Relaxed structures: P42/mnm TiO2(110) on R-3m NaN3(01-12)

3 cells of TiO2(110) on 3 of NaN3(01-12), with [1-10] along [20-2-1]; the film is strained by +5.0% and −3.4% in the plane and +0.0% along its normal. The learned potential PET-MAD placed the film on the substrate, for up to three pairs of terminations. DFT then relaxed up to 6 Å on each side of the interface, with the rest of the substrate held and the rest of the film rigid, and the same atoms of each slab alone.

The interface (63 N, 21 Na, 72 O and 36 Ti atoms), relaxed in r2SCAN+rVV10:
192
Lattice="3.5514 5.4821 0 -7.1029 5.4821 0 0 0 51.2" pbc="T T F"
N -1.79 2.361 6.554
N -5.342 7.843 6.554
N -1.79 7.843 6.554
N -5.337 6.714 6.847
N -1.785 6.714 6.847
N 1.766 6.714 6.847
Na -3.562 3.949 6.889
Na -0.01 3.949 6.889
Na -3.562 9.431 6.889
N -5.333 5.574 7.142
N -1.782 5.574 7.142
N 1.77 5.574 7.142
N -3.562 3.57 9.33
N -0.011 3.57 9.33
N -3.562 9.052 9.33
N -0.004 2.465 9.713
Na -5.331 5.209 9.665
Na -1.78 5.209 9.665
Na 1.772 5.209 9.665
N -3.556 7.947 9.713
N -0.004 7.947 9.713
N 0.003 1.359 10.101
N -3.549 6.841 10.101
N 0.003 6.841 10.101
N -5.327 4.715 12.106
N -1.776 4.715 12.106
N 1.776 4.715 12.106
Na 0 0.881 12.547
N -1.776 3.622 12.547
N 1.776 3.622 12.547
Na -3.551 6.363 12.547
Na 0 6.363 12.547
N -1.776 9.104 12.547
N -1.776 2.528 12.988
N -5.327 8.01 12.988
N -1.776 8.01 12.988
N 0 0.383 14.958
N -3.551 5.865 14.958
N 0 5.865 14.958
Na -1.776 2.031 15.399
N -3.551 4.772 15.399
N 0 4.772 15.399
Na -5.327 7.513 15.399
Na -1.776 7.513 15.399
N -3.551 10.254 15.399
N -3.551 3.679 15.84
N 0 3.679 15.84
N -3.551 9.161 15.84
N -1.776 1.534 17.811
N -5.327 7.016 17.811
N -1.776 7.016 17.811
Na -3.551 3.181 18.252
Na 0 3.181 18.252
N -5.327 5.922 18.252
N -1.776 5.922 18.252
N 1.776 5.922 18.252
Na -3.551 8.664 18.252
N -5.327 4.829 18.693
N -1.776 4.829 18.693
N 1.776 4.829 18.693
N -0.03 2.661 20.643
N -3.536 8.268 20.635
N -0.11 8.015 20.702
N -3.538 7.165 21.023
Na -1.886 4.255 21.08
Na -5.345 4.414 21.134
N -0.075 1.611 21.163
Na 1.724 4.317 21.17
N -0.133 6.954 21.204
N -3.545 6.063 21.427
N -0.113 0.564 21.695
N -0.159 5.891 21.705
N -2.116 3.724 23.409
N -5.106 8.36 23.406
N -5.286 4.324 23.591
N -2.224 2.638 23.849
Na -3.534 5.997 23.845
Na 0.151 0.921 24.177
Na -0.379 5.262 24.286
N 1.256 7.038 24.295
N -1.732 8.872 24.281
N -4.707 9.062 24.252
N -1.767 7.912 24.968
N -4.293 9.796 25.072
O -0.95 3.631 25.994
O -3.385 5.391 25.987
O -5.76 7.198 25.991
O -0.91 0.947 27.056
Ti 0.155 2.644 27.117
O -3.285 2.765 27.099
Ti -2.235 4.423 27.094
O -5.675 4.567 27.059
Ti -4.646 6.202 27.116
O -1.081 6.16 27.057
O 1.179 4.405 27.235
O -3.541 7.993 27.19
Ti -1.627 7.974 27.21
Ti -4.006 9.828 27.242
Ti 0.831 6.326 27.421
O -1.07 3.495 28.501
O -3.388 5.364 28.491
O -5.78 7.182 28.505
O -1.615 8.089 29.126
O 0.779 6.339 29.198
O -3.981 9.941 29.15
Ti -1.006 3.387 30.384
O 0.873 3.727 30.433
O -5.299 5.216 30.434
Ti -3.364 5.219 30.379
O -1.479 5.542 30.436
Ti -5.742 7.037 30.381
O -3.854 7.377 30.438
Ti -2.855 8.926 30.397
O -0.564 1.566 30.459
O -2.944 3.401 30.453
Ti 1.902 5.258 30.523
Ti -0.513 7.123 30.523
O 0.754 6.285 31.693
O -1.614 8.113 31.693
O -3.982 9.94 31.693
O -1.024 3.541 32.403
O -3.392 5.369 32.403
O -5.76 7.196 32.403
O -0.888 0.939 33.669
Ti 0.163 2.63 33.67
O -3.256 2.766 33.669
O 1.211 4.322 33.67
Ti -2.204 4.457 33.67
O -5.624 4.593 33.669
O -1.157 6.149 33.67
Ti -4.572 6.285 33.67
Ti 0.754 6.284 33.669
O -3.525 7.976 33.67
Ti -1.614 8.112 33.669
Ti -3.982 9.939 33.669
O -1.022 3.544 34.936
O -3.39 5.372 34.936
O -5.757 7.199 34.936
O 0.751 6.282 35.646
O -1.616 8.11 35.646
O -3.984 9.937 35.646
O -0.565 1.581 36.913
O -2.933 3.408 36.913
Ti -1.022 3.543 36.913
O 0.887 3.679 36.913
O -5.3 5.235 36.913
Ti -3.39 5.371 36.913
Ti 1.939 5.371 36.913
O -1.48 5.507 36.913
Ti -5.757 7.198 36.913
Ti -0.429 7.198 36.913
O -3.848 7.334 36.913
Ti -2.796 9.026 36.913
O 0.754 6.285 38.18
O -1.614 8.113 38.18
O -3.982 9.94 38.18
O -1.024 3.541 38.89
O -3.392 5.369 38.89
O -5.76 7.196 38.89
Ti 0.233 2.753 40.053
O 1.221 4.273 40.149
Ti -2.135 4.58 40.053
O -1.147 6.101 40.149
Ti -4.502 6.408 40.053
O -3.514 7.928 40.149
O -0.871 0.955 40.168
O -3.239 2.783 40.168
O -5.607 4.61 40.168
Ti 0.765 6.44 40.266
Ti -1.603 8.267 40.266
Ti -3.971 10.095 40.266
O -1.014 3.544 41.407
O -3.382 5.372 41.407
O -5.749 7.199 41.407
O 0.747 6.287 42.11
O -1.621 8.114 42.11
O -3.988 9.942 42.11
Ti -1.018 3.541 43.201
Ti -3.385 5.368 43.201
Ti -5.753 7.195 43.201
O -0.52 1.598 43.518
O -2.888 3.426 43.518
O 0.87 3.611 43.526
O -5.255 5.253 43.518
O -1.498 5.438 43.526
O -3.866 7.266 43.526
Ti 1.981 5.338 43.591
Ti -0.387 7.166 43.591
Ti -2.755 8.993 43.591
O 0.771 6.262 44.64
O -1.597 8.089 44.64
O -3.965 9.917 44.64

The strained slab of P42/mnm TiO2(110) alone (72 O and 36 Ti atoms), relaxed in r2SCAN+rVV10:
108
Lattice="3.5514 5.4821 0 -7.1029 5.4821 0 0 0 32" pbc="T T F"
O -1.038 3.524 6.657
O -3.407 5.35 6.657
O -5.774 7.178 6.657
Ti 0.145 2.599 7.706
Ti -2.221 4.428 7.705
Ti -4.589 6.256 7.705
O -0.938 0.878 7.767
O -3.305 2.705 7.767
O 1.227 4.348 7.76
O -5.673 4.533 7.767
O -1.141 6.175 7.761
O -3.508 8.002 7.761
Ti 0.735 6.256 8.078
Ti -1.631 8.086 8.078
Ti -3.999 9.912 8.078
O -1.039 3.543 9.187
O -3.407 5.37 9.187
O -5.775 7.197 9.187
O 0.731 6.268 9.876
O -1.636 8.096 9.876
O -4.004 9.923 9.876
Ti -1.04 3.683 11.031
Ti -3.408 5.511 11.031
Ti -5.775 7.338 11.031
O -0.584 1.522 11.143
O -2.952 3.35 11.143
O 0.875 3.687 11.137
O -5.32 5.178 11.143
O -1.492 5.514 11.137
O -3.86 7.342 11.137
Ti 1.988 5.466 11.232
Ti -0.38 7.293 11.232
Ti -2.748 9.12 11.232
O 0.728 6.275 12.402
O -1.639 8.102 12.402
O -4.007 9.929 12.402
O -1.05 3.531 13.112
O -3.418 5.358 13.112
O -5.785 7.186 13.112
O -0.914 0.928 14.379
Ti 0.138 2.62 14.379
O -3.282 2.755 14.379
O 1.185 4.311 14.379
Ti -2.23 4.447 14.379
O -5.649 4.583 14.379
O -1.183 6.139 14.379
Ti -4.598 6.274 14.379
Ti 0.728 6.274 14.379
O -3.55 7.966 14.379
Ti -1.639 8.101 14.379
Ti -4.007 9.929 14.379
O -1.048 3.534 15.646
O -3.415 5.361 15.646
O -5.783 7.188 15.646
O 0.726 6.272 16.356
O -1.642 8.099 16.356
O -4.01 9.927 16.356
O -0.591 1.57 17.623
O -2.958 3.397 17.623
Ti -1.047 3.533 17.623
O 0.862 3.669 17.623
O -5.326 5.225 17.623
Ti -3.415 5.36 17.623
Ti 1.913 5.361 17.623
O -1.506 5.496 17.623
Ti -5.783 7.188 17.623
Ti -0.454 7.188 17.623
O -3.873 7.324 17.623
Ti -2.822 9.015 17.623
O 0.728 6.275 18.89
O -1.639 8.102 18.89
O -4.007 9.929 18.89
O -1.05 3.531 19.6
O -3.418 5.358 19.6
O -5.785 7.186 19.6
Ti 0.208 2.742 20.762
Ti -2.16 4.57 20.762
Ti -4.528 6.397 20.762
O -0.897 0.945 20.878
O -3.264 2.772 20.878
O 1.195 4.263 20.858
O -5.632 4.599 20.878
O -1.172 6.09 20.858
O -3.54 7.918 20.858
Ti 0.739 6.429 20.976
Ti -1.629 8.257 20.976
Ti -3.996 10.084 20.976
O -1.04 3.534 22.116
O -3.407 5.361 22.116
O -5.775 7.189 22.116
O 0.721 6.277 22.819
O -1.646 8.104 22.819
O -4.014 9.931 22.819
Ti -1.043 3.53 23.911
Ti -3.411 5.357 23.911
Ti -5.778 7.185 23.911
O -0.546 1.588 24.228
O -2.913 3.415 24.228
O 0.844 3.6 24.236
O -5.281 5.242 24.228
O -1.523 5.428 24.236
O -3.891 7.255 24.236
Ti 1.955 5.328 24.301
Ti -0.413 7.155 24.301
Ti -2.78 8.982 24.301
O 0.745 6.252 25.349
O -1.623 8.079 25.349
O -3.99 9.906 25.349
